Relaxed structures from a DFT study of Ta(CH3)I4 adsorbed on Al-terminated Al3Ta(110)

They can include metastable forms and reference structures, such as a clean host or a free molecule. Learned potentials proposed many of the starting structures, and made any amorphous part.

A slab (Al66CH3I4Ta19, net moment 1 μB), relaxed in rev-vdW-DF2 with the first 48 atoms held:
93
Lattice="10.8783 0 0 -2.7196 12.8247 0 0 0 25" pbc="T T F"
Al 1.36 2.138 6
Al 4.079 2.138 6
Al 6.799 2.138 6
Al 9.518 2.138 6
Al -1.36 6.412 6
Al 1.36 6.412 6
Al 4.079 6.412 6
Al 6.799 6.412 6
Al -1.36 10.687 6
Al 1.36 10.687 6
Al 4.079 10.687 6
Al 6.799 10.687 6
Al 0 0 7.36
Ta 2.72 0 7.36
Al 5.439 0 7.36
Ta 8.159 0 7.36
Ta 0 4.275 7.36
Al 2.72 4.275 7.36
Ta 5.439 4.275 7.36
Al 8.159 4.275 7.36
Al 0 8.55 7.36
Ta 2.72 8.55 7.36
Al 5.439 8.55 7.36
Ta 8.159 8.55 7.36
Al 1.36 2.138 8.72
Al 4.079 2.138 8.72
Al 6.799 2.138 8.72
Al 9.518 2.138 8.72
Al -1.36 6.412 8.72
Al 1.36 6.412 8.72
Al 4.079 6.412 8.72
Al 6.799 6.412 8.72
Al -1.36 10.687 8.72
Al 1.36 10.687 8.72
Al 4.079 10.687 8.72
Al 6.799 10.687 8.72
Ta 0 0 10.079
Al 2.72 0 10.079
Ta 5.439 0 10.079
Al 8.159 0 10.079
Al 0 4.275 10.079
Ta 2.72 4.275 10.079
Al 5.439 4.275 10.079
Ta 8.159 4.275 10.079
Ta 0 8.55 10.079
Al 2.72 8.55 10.079
Ta 5.439 8.55 10.079
Al 8.159 8.55 10.079
Al 1.354 2.138 11.405
Al 4.078 2.131 11.439
Al 6.797 2.128 11.405
Al 9.518 2.135 11.408
Al -1.355 6.412 11.415
Al 1.363 6.418 11.417
Al 4.08 6.411 11.419
Al 6.8 6.409 11.418
Al -1.366 10.688 11.405
Al 1.358 10.695 11.437
Al 4.078 10.695 11.407
Al 6.798 10.689 11.408
Ta 2.683 0 12.744
Ta 8.14 0 12.753
Ta 0.006 4.278 12.78
Ta 5.444 4.266 12.776
Ta 8.168 8.541 12.784
Ta 2.723 8.564 12.772
Al 5.4 0.001 12.973
Al 2.727 4.274 13.018
Al 8.168 4.258 12.976
Al 0.009 8.555 13.016
Al 5.448 8.563 12.979
Al 8.132 12.823 13.037
Al 1.363 2.115 14.024
Al -1.359 10.708 14.025
Al 6.778 2.134 14.065
Al 9.555 2.135 14.094
Al -1.353 6.404 14.053
Al 1.377 6.423 14.055
Al 4.084 6.417 14.061
Al 6.792 6.406 14.059
Al 4.061 10.69 14.064
Al 6.833 10.687 14.094
Al 4.076 2.156 14.186
Al 1.359 10.673 14.185
Ta 6.255 0 15.949
I 8.306 2.121 16.576
I 5.593 10.71 16.578
I 4.244 1.939 16.853
I 1.524 10.887 16.852
C 3.9 12.822 18.197
H 7.685 0.007 18.47
H 6.164 0.875 18.679
H 3.464 11.93 18.673

A slab (Al66CH3I4Ta19, net moment 1 μB), relaxed in rev-vdW-DF2 with the first 48 atoms held:
93
Lattice="10.8783 0 0 -2.7196 12.8247 0 0 0 25" pbc="T T F"
Al 1.36 2.138 6
Al 4.079 2.138 6
Al 6.799 2.138 6
Al 9.518 2.138 6
Al -1.36 6.412 6
Al 1.36 6.412 6
Al 4.079 6.412 6
Al 6.799 6.412 6
Al -1.36 10.687 6
Al 1.36 10.687 6
Al 4.079 10.687 6
Al 6.799 10.687 6
Al 0 0 7.36
Ta 2.72 0 7.36
Al 5.439 0 7.36
Ta 8.159 0 7.36
Ta 0 4.275 7.36
Al 2.72 4.275 7.36
Ta 5.439 4.275 7.36
Al 8.159 4.275 7.36
Al 0 8.55 7.36
Ta 2.72 8.55 7.36
Al 5.439 8.55 7.36
Ta 8.159 8.55 7.36
Al 1.36 2.138 8.72
Al 4.079 2.138 8.72
Al 6.799 2.138 8.72
Al 9.518 2.138 8.72
Al -1.36 6.412 8.72
Al 1.36 6.412 8.72
Al 4.079 6.412 8.72
Al 6.799 6.412 8.72
Al -1.36 10.687 8.72
Al 1.36 10.687 8.72
Al 4.079 10.687 8.72
Al 6.799 10.687 8.72
Ta 0 0 10.079
Al 2.72 0 10.079
Ta 5.439 0 10.079
Al 8.159 0 10.079
Al 0 4.275 10.079
Ta 2.72 4.275 10.079
Al 5.439 4.275 10.079
Ta 8.159 4.275 10.079
Ta 0 8.55 10.079
Al 2.72 8.55 10.079
Ta 5.439 8.55 10.079
Al 8.159 8.55 10.079
Al 1.361 2.135 11.408
Al 4.08 2.129 11.407
Al 6.801 2.13 11.437
Al 9.524 2.137 11.405
Al 1.359 6.416 11.418
Al 4.079 6.414 11.419
Al 6.795 6.407 11.417
Al 9.513 6.413 11.415
Al -1.359 10.69 11.408
Al 1.361 10.697 11.406
Al 4.08 10.694 11.439
Al 6.804 10.687 11.405
Ta 8.194 0 12.744
Ta 2.738 -0.001 12.754
Ta -0.01 4.284 12.784
Ta 5.435 4.261 12.773
Ta 8.152 8.546 12.78
Ta 2.714 8.559 12.776
Al 0.026 0.001 13.037
Al 5.478 -0.001 12.974
Al 2.711 4.262 12.979
Al 8.149 4.27 13.016
Al -0.01 8.567 12.976
Al 5.431 8.551 13.018
Al 9.517 2.116 14.025
Al 6.795 10.71 14.024
Al 1.325 2.138 14.094
Al 4.097 2.135 14.064
Al 1.366 6.419 14.059
Al 4.074 6.408 14.061
Al 6.781 6.402 14.055
Al 9.511 6.42 14.053
Al -1.397 10.69 14.093
Al 1.38 10.691 14.066
Al 6.799 2.152 14.185
Al 4.081 10.668 14.186
Ta 4.623 0.002 15.948
I 2.562 2.113 16.578
I -0.147 10.704 16.577
I 6.634 1.94 16.852
I 3.915 10.888 16.852
C 4.259 0.009 18.196
H 0.473 12.812 18.471
H 4.686 0.906 18.67
H 2.004 11.961 18.681

A slab (Al66CH3I4Ta19), relaxed in rev-vdW-DF2 with the first 48 atoms held:
93
Lattice="10.8783 0 0 -2.7196 12.8247 0 0 0 25" pbc="T T F"
Al 1.36 2.138 6
Al 4.079 2.138 6
Al 6.799 2.138 6
Al 9.518 2.138 6
Al -1.36 6.412 6
Al 1.36 6.412 6
Al 4.079 6.412 6
Al 6.799 6.412 6
Al -1.36 10.687 6
Al 1.36 10.687 6
Al 4.079 10.687 6
Al 6.799 10.687 6
Al 0 0 7.36
Ta 2.72 0 7.36
Al 5.439 0 7.36
Ta 8.159 0 7.36
Ta 0 4.275 7.36
Al 2.72 4.275 7.36
Ta 5.439 4.275 7.36
Al 8.159 4.275 7.36
Al 0 8.55 7.36
Ta 2.72 8.55 7.36
Al 5.439 8.55 7.36
Ta 8.159 8.55 7.36
Al 1.36 2.138 8.72
Al 4.079 2.138 8.72
Al 6.799 2.138 8.72
Al 9.518 2.138 8.72
Al -1.36 6.412 8.72
Al 1.36 6.412 8.72
Al 4.079 6.412 8.72
Al 6.799 6.412 8.72
Al -1.36 10.687 8.72
Al 1.36 10.687 8.72
Al 4.079 10.687 8.72
Al 6.799 10.687 8.72
Ta 0 0 10.079
Al 2.72 0 10.079
Ta 5.439 0 10.079
Al 8.159 0 10.079
Al 0 4.275 10.079
Ta 2.72 4.275 10.079
Al 5.439 4.275 10.079
Ta 8.159 4.275 10.079
Ta 0 8.55 10.079
Al 2.72 8.55 10.079
Ta 5.439 8.55 10.079
Al 8.159 8.55 10.079
Al 1.359 2.135 11.418
Al 4.077 2.141 11.418
Al 6.795 2.142 11.421
Al 9.518 2.131 11.414
Al 1.36 6.406 11.409
Al 4.084 6.415 11.425
Al 6.799 6.42 11.415
Al 9.513 6.404 11.429
Al -1.362 10.678 11.418
Al 1.352 10.692 11.397
Al 4.073 10.692 11.395
Al 6.8 10.684 11.436
Ta 2.707 8.556 12.739
Ta 0.012 4.268 12.77
Ta 5.449 4.316 12.787
Ta -0.014 12.799 12.785
Ta 5.419 12.808 12.785
Al 0.007 8.545 12.928
Ta 8.14 8.537 12.871
Al 5.392 8.559 12.939
Al 5.419 0.024 13.002
Al 2.728 4.281 13.028
Al 8.176 4.285 12.971
Al 8.148 12.796 13.009
Al 1.376 6.423 14.041
Al 1.353 10.669 14.047
Al 4.017 10.695 14.019
Al 1.362 2.132 14.056
Al 4.078 2.143 14.065
Al 9.507 2.137 14.058
Al 6.784 2.152 14.066
Al -1.286 6.402 14.142
Al 4.046 6.447 14.15
Al 6.788 6.358 14.113
Al -1.345 10.646 14.116
Al 6.732 10.719 14.197
Ta 7.746 8.619 15.711
H 6.829 11.87 15.884
C 6.909 10.835 16.302
I 5.064 7.62 16.496
I 8.724 5.955 16.636
I -0.51 9.601 16.585
H 5.974 10.678 16.858
H 7.736 10.954 17.015
I 7.584 8.688 18.741

A slab (Al66CH3I4Ta19), relaxed in rev-vdW-DF2 with the first 48 atoms held:
93
Lattice="10.8783 0 0 -2.7196 12.8247 0 0 0 25" pbc="T T F"
Al 1.36 2.138 6
Al 4.079 2.138 6
Al 6.799 2.138 6
Al 9.518 2.138 6
Al -1.36 6.412 6
Al 1.36 6.412 6
Al 4.079 6.412 6
Al 6.799 6.412 6
Al -1.36 10.687 6
Al 1.36 10.687 6
Al 4.079 10.687 6
Al 6.799 10.687 6
Al 0 0 7.36
Ta 2.72 0 7.36
Al 5.439 0 7.36
Ta 8.159 0 7.36
Ta 0 4.275 7.36
Al 2.72 4.275 7.36
Ta 5.439 4.275 7.36
Al 8.159 4.275 7.36
Al 0 8.55 7.36
Ta 2.72 8.55 7.36
Al 5.439 8.55 7.36
Ta 8.159 8.55 7.36
Al 1.36 2.138 8.72
Al 4.079 2.138 8.72
Al 6.799 2.138 8.72
Al 9.518 2.138 8.72
Al -1.36 6.412 8.72
Al 1.36 6.412 8.72
Al 4.079 6.412 8.72
Al 6.799 6.412 8.72
Al -1.36 10.687 8.72
Al 1.36 10.687 8.72
Al 4.079 10.687 8.72
Al 6.799 10.687 8.72
Ta 0 0 10.079
Al 2.72 0 10.079
Ta 5.439 0 10.079
Al 8.159 0 10.079
Al 0 4.275 10.079
Ta 2.72 4.275 10.079
Al 5.439 4.275 10.079
Ta 8.159 4.275 10.079
Ta 0 8.55 10.079
Al 2.72 8.55 10.079
Ta 5.439 8.55 10.079
Al 8.159 8.55 10.079
Al 1.357 2.135 11.413
Al 4.08 2.136 11.424
Al 6.803 2.138 11.417
Al 9.52 2.139 11.414
Al 1.364 6.402 11.428
Al 4.077 6.42 11.413
Al 6.791 6.415 11.427
Al 9.517 6.407 11.408
Al -1.353 10.691 11.399
Al 1.361 10.679 11.418
Al 4.077 10.684 11.437
Al 6.806 10.692 11.394
Ta 8.168 8.556 12.738
Ta -0.018 4.277 12.764
Ta 5.427 4.307 12.795
Ta 0.011 12.803 12.791
Ta 5.456 12.804 12.781
Al -0.01 8.547 12.925
Ta 2.735 8.538 12.871
Al 5.482 8.559 12.939
Al 0.017 0.015 12.996
Al 2.696 4.279 12.972
Al 8.149 4.286 13.026
Al 2.725 12.806 13.015
Al 9.518 2.137 14.046
Al 9.501 6.426 14.042
Al -1.355 10.667 14.049
Al 6.857 10.693 14.019
Al 1.369 2.142 14.062
Al 4.083 2.147 14.074
Al 6.792 2.139 14.063
Al 1.284 6.404 14.137
Al 4.086 6.354 14.111
Al 1.346 10.649 14.117
Al 6.83 6.449 14.151
Al 4.143 10.721 14.197
Ta 3.135 8.618 15.707
H 4.051 11.867 15.885
C 3.966 10.833 16.304
I 5.82 7.621 16.495
I 2.154 5.955 16.631
I 0.51 9.592 16.584
H 4.901 10.673 16.86
H 3.14 10.955 17.016
I 3.3 8.68 18.738

A slab (Al66CH3I4Ta19), relaxed in rev-vdW-DF2 with the first 48 atoms held:
93
Lattice="10.8783 0 0 -2.7196 12.8247 0 0 0 25" pbc="T T F"
Al 1.36 2.138 6
Al 4.079 2.138 6
Al 6.799 2.138 6
Al 9.518 2.138 6
Al -1.36 6.412 6
Al 1.36 6.412 6
Al 4.079 6.412 6
Al 6.799 6.412 6
Al -1.36 10.687 6
Al 1.36 10.687 6
Al 4.079 10.687 6
Al 6.799 10.687 6
Al 0 0 7.36
Ta 2.72 0 7.36
Al 5.439 0 7.36
Ta 8.159 0 7.36
Ta 0 4.275 7.36
Al 2.72 4.275 7.36
Ta 5.439 4.275 7.36
Al 8.159 4.275 7.36
Al 0 8.55 7.36
Ta 2.72 8.55 7.36
Al 5.439 8.55 7.36
Ta 8.159 8.55 7.36
Al 1.36 2.138 8.72
Al 4.079 2.138 8.72
Al 6.799 2.138 8.72
Al 9.518 2.138 8.72
Al -1.36 6.412 8.72
Al 1.36 6.412 8.72
Al 4.079 6.412 8.72
Al 6.799 6.412 8.72
Al -1.36 10.687 8.72
Al 1.36 10.687 8.72
Al 4.079 10.687 8.72
Al 6.799 10.687 8.72
Ta 0 0 10.079
Al 2.72 0 10.079
Ta 5.439 0 10.079
Al 8.159 0 10.079
Al 0 4.275 10.079
Ta 2.72 4.275 10.079
Al 5.439 4.275 10.079
Ta 8.159 4.275 10.079
Ta 0 8.55 10.079
Al 2.72 8.55 10.079
Ta 5.439 8.55 10.079
Al 8.159 8.55 10.079
Al 1.355 2.145 11.423
Al 4.075 2.139 11.409
Al 6.801 2.139 11.408
Al 9.522 2.145 11.425
Al -1.357 6.407 11.423
Al 1.358 6.405 11.422
Al 4.079 6.413 11.392
Al 6.8 6.413 11.394
Al -1.359 10.684 11.413
Al 1.363 10.686 11.415
Al 4.078 10.69 11.414
Al 6.796 10.688 11.412
Ta 2.719 0.013 12.762
Ta 8.158 0.021 12.757
Ta 5.439 4.275 12.769
Ta 2.725 8.528 12.764
Ta 8.154 8.536 12.771
Ta 0 4.287 12.874
Al 2.733 4.272 12.954
Al 8.146 4.275 12.952
Al 0.001 8.541 13.018
Al 5.437 8.57 12.995
Al 2.72 12.82 13.038
Al 8.157 12.789 12.982
Al 4.101 6.419 14.026
Al 6.778 6.419 14.026
Al 4.079 10.688 14.048
Al 1.332 2.066 14.121
Al 4.097 2.137 14.091
Al 6.785 2.138 14.089
Al 9.545 2.074 14.123
Al 1.38 6.448 14.129
Al 9.498 6.445 14.135
Al -1.355 10.683 14.059
Al 1.361 10.685 14.053
Al 6.792 10.687 14.056
Ta 0.022 4.155 15.805
I 2.564 2.507 16.563
I 8.334 2.539 16.565
I 1.916 6.187 16.776
I 9.04 6.215 16.791
C 0.018 3.591 18.031
H 0.013 2.501 18.191
H 0.906 3.994 18.542
H 10.014 4.002 18.544
